Relaxed structures: Zn(0001) on La2O3(0001) (A-type sesquioxide structure)

The metal film is strained to fit the substrate, and the learned potential PET-MAD placed it. DFT then relaxed the substrate's upper half and the film's two nearest planes, with the rest of the film rigid.

The interface (16 La, 24 O and 36 Zn atoms), relaxed in r2SCAN+rVV10:
76
Lattice="7.8573 0 0 -3.9287 6.8046 0 0 0 31.3199" pbc="T T F"
O 0.005 2.272 5.5
O 3.934 2.272 5.5
O -1.959 5.675 5.5
O 1.97 5.675 5.5
La 1.982 1.147 6.103
La 5.91 1.147 6.103
La 0.017 4.549 6.103
La 3.946 4.549 6.103
O 1.945 3.388 7.606
O 5.874 3.388 7.606
O -0.019 6.79 7.606
O 3.91 6.79 7.606
La 0.004 2.271 9.084
La 3.933 2.271 9.084
La -1.96 5.673 9.084
La 1.968 5.673 9.084
O 1.964 1.134 9.743
O 5.893 1.134 9.743
O 0 4.536 9.743
O 3.929 4.536 9.743
O 3.93 2.269 11.432
O 0.002 2.305 11.602
O -1.931 5.654 11.602
O 1.936 5.655 11.6
La 2.012 1.161 12.19
La 5.851 1.161 12.19
La 0.004 4.538 12.242
La 3.931 4.487 12.19
O 0.001 0.001 13.748
O 3.933 0.252 13.683
O 2.185 3.281 13.681
O 5.676 3.278 13.684
La 0.004 2.235 15.128
O 0.004 4.537 15.13
La -1.99 5.689 15.13
La 1.998 5.69 15.134
La 3.934 2.272 15.255
O 1.913 1.106 15.86
O 5.952 1.106 15.867
O 3.933 4.605 15.865
Zn 1.381 0.799 17.91
Zn 6.502 0.796 17.913
Zn 3.939 5.231 17.914
Zn 0.01 2.992 18.596
Zn -1.329 5.32 18.588
Zn 1.356 5.323 18.6
Zn 3.94 0.762 18.669
Zn 2.627 3.034 18.673
Zn 5.253 3.034 18.669
Zn 2.597 0.017 20.927
Zn 5.27 0.019 20.919
Zn -1.295 2.257 20.919
Zn 1.304 2.259 20.938
Zn -2.631 4.572 20.926
Zn 0.001 4.553 20.916
Zn 2.639 4.571 20.937
Zn 0.005 0.015 20.955
Zn 3.936 2.281 20.99
Zn 1.32 0.768 23.256
Zn 3.939 0.768 23.256
Zn 6.558 0.768 23.256
Zn 0.011 3.036 23.256
Zn 2.63 3.036 23.256
Zn 5.249 3.036 23.256
Zn -1.299 5.304 23.256
Zn 1.32 5.304 23.256
Zn 3.939 5.304 23.256
Zn 0.011 0.012 25.626
Zn 2.63 0.012 25.626
Zn 5.249 0.012 25.626
Zn -1.299 2.28 25.626
Zn 1.32 2.28 25.626
Zn 3.939 2.28 25.626
Zn -2.608 4.548 25.626
Zn 0.011 4.548 25.626
Zn 2.63 4.548 25.626

The substrate's slab alone (16 La and 24 O atoms), relaxed in r2SCAN+rVV10:
40
Lattice="7.8573 0 0 -3.9287 6.8046 0 0 0 31.3199" pbc="T T F"
O 0.005 2.272 5.5
O 3.934 2.272 5.5
O -1.959 5.675 5.5
O 1.97 5.675 5.5
La 1.982 1.147 6.103
La 5.91 1.147 6.103
La 0.017 4.549 6.103
La 3.946 4.549 6.103
O 1.945 3.388 7.606
O 5.874 3.388 7.606
O -0.019 6.79 7.606
O 3.91 6.79 7.606
La 0.004 2.271 9.084
La 3.933 2.271 9.084
La -1.96 5.673 9.084
La 1.968 5.673 9.084
O 1.964 1.134 9.743
O 5.893 1.134 9.743
O 0 4.536 9.743
O 3.929 4.536 9.743
O 0 2.268 11.527
O 3.929 2.268 11.527
O -1.964 5.671 11.527
O 1.964 5.671 11.527
La 1.965 1.132 12.183
La 5.894 1.132 12.183
La 0.001 4.534 12.183
La 3.929 4.534 12.183
O 3.924 0.007 13.665
O 7.852 0.007 13.665
O 1.959 3.409 13.665
O 5.888 3.409 13.665
La -0.002 2.256 15.169
La 3.927 2.256 15.169
La -1.966 5.658 15.169
La 1.963 5.658 15.169
O 1.961 1.128 15.774
O 5.89 1.128 15.774
O -0.003 4.53 15.774
O 3.925 4.53 15.774

The strained film alone (36 Zn atoms), relaxed in r2SCAN+rVV10:
36
Lattice="7.8573 0 0 -3.9287 6.8046 0 0 0 31.3199" pbc="T T F"
Zn 1.492 0.918 18.058
Zn 4.111 0.918 18.058
Zn 6.73 0.918 18.058
Zn 0.183 3.187 18.058
Zn 2.802 3.187 18.058
Zn 5.421 3.187 18.058
Zn -1.127 5.455 18.058
Zn 1.492 5.455 18.058
Zn 4.111 5.455 18.058
Zn 0.178 0.166 20.461
Zn 2.797 0.166 20.461
Zn 5.416 0.166 20.461
Zn -1.131 2.434 20.461
Zn 1.488 2.434 20.461
Zn 4.107 2.434 20.461
Zn -2.441 4.702 20.461
Zn 0.178 4.702 20.461
Zn 2.797 4.702 20.461
Zn 1.495 0.918 22.756
Zn 4.114 0.918 22.756
Zn 6.733 0.918 22.756
Zn 0.185 3.187 22.756
Zn 2.804 3.187 22.756
Zn 5.423 3.187 22.756
Zn -1.124 5.455 22.756
Zn 1.495 5.455 22.756
Zn 4.114 5.455 22.756
Zn 0.185 0.162 25.127
Zn 2.804 0.162 25.127
Zn 5.423 0.162 25.127
Zn -1.124 2.431 25.127
Zn 1.495 2.431 25.127
Zn 4.114 2.431 25.127
Zn -2.434 4.699 25.127
Zn 0.185 4.699 25.127
Zn 2.804 4.699 25.127
